BaSrAsCl (P4/mmm)

This crystal was built from BaPbAsCl (Pmm2; itself a randomly generated crystal) by replacing Pb by Sr.

Method
We optimised the atoms and lattice with plane-wave PBEsol in our DFT code, keeping the symmetry. We then ran the hybrid HSE06 (our DFT code) on the result. For comparison we relaxed it with the machine-learned potential PET-OMat-S.

Computing times, on virtual CPUs of a shared Intel Xeon (Granite Rapids) server
Method | k-points | One run
PBEsol (our DFT code) | 8×5×8 | 14 s on 1 CPU
SCAN (VASP) | 8×5×8 | not given
HSE06 (our DFT code) | 5×3×4 | 2.2 min on 1 CPU
PET-OMat-S | n/a | under 1 s on 1 CPU
One run is the wall time to compute the 4-atom cell from scratch, at fixed geometry with those k-points, plus any analysis of its bands, orbitals and charges, which differs between methods.

Properties
Property | PBEsol | HSE06 | PET-OMat-S
Band gap (eV) | 0.00 | 0.21 | n/a
Formation energy (eV/atom) | −1.682 | n/a | −1.692
Volume per atom (Å³) | 31.56 | n/a | 33.64
Bulk modulus (GPa) | 37 | n/a | 32
Shear modulus (GPa) | 22 | n/a | 19
Debye temperature from elasticity (K) | 232 | n/a | 218
Highest TO phonon at Γ (cm⁻¹) | 153 | n/a | 144

It has no band gap in PBEsol.

Stability
At 0 K, PBEsol finds no imaginary vibration at the zone centre, though PET-OMat-S finds a vibration that is very soft or unstable.

Structure
The crystal is tetragonal (P4/mmm). Its primitive cell in POSCAR format:
BaSrAsCl
1.0
4.4626 0 0
0 6.3399 0
0 0 4.4626
Cl As Ba Sr
1 1 1 1
Direct
0.5 0 0.059
0 0.5 0.5591
0 0 0.5591
0.5 0.5 0.059

Ba has 2 As at 3.17 and 4 Cl at 3.16 Å; Sr has 4 As at 3.16 and 2 Cl at 3.17 Å.